Relaxed surfaces of BiLa4Te3 (I4/mmm)

Miller indices refer to the conventional cell with roughly a = 6.5 Å, c = 13.1 Å. A slab's termination, or an adsorbate's site, needn't be the most stable one. Unless it was free, the lattice is the bulk crystal's, which may come from another functional.

A (001) slab (2 Bi, 8 La and 6 Te atoms), relaxed in r2SCAN with the first 8 atoms held:
16
Lattice="6.5365 0 0 0 6.5365 0 0 0 25.4546" pbc="T T F"
Bi 0 0 11.094
La 3.268 0 11.094
La 0 3.268 11.094
Te 3.268 3.268 11.094
La 0 0 14.367
Te 3.268 0 14.364
Te 0 3.268 14.364
La 3.268 3.268 14.361
Te 3.268 0 7.671
Te 0 3.268 7.671
La 0 0 7.986
La 3.268 3.268 8.02
La 3.268 0 17.479
La 0 3.268 17.479
Te 0 0 17.745
Bi 3.268 3.268 17.808
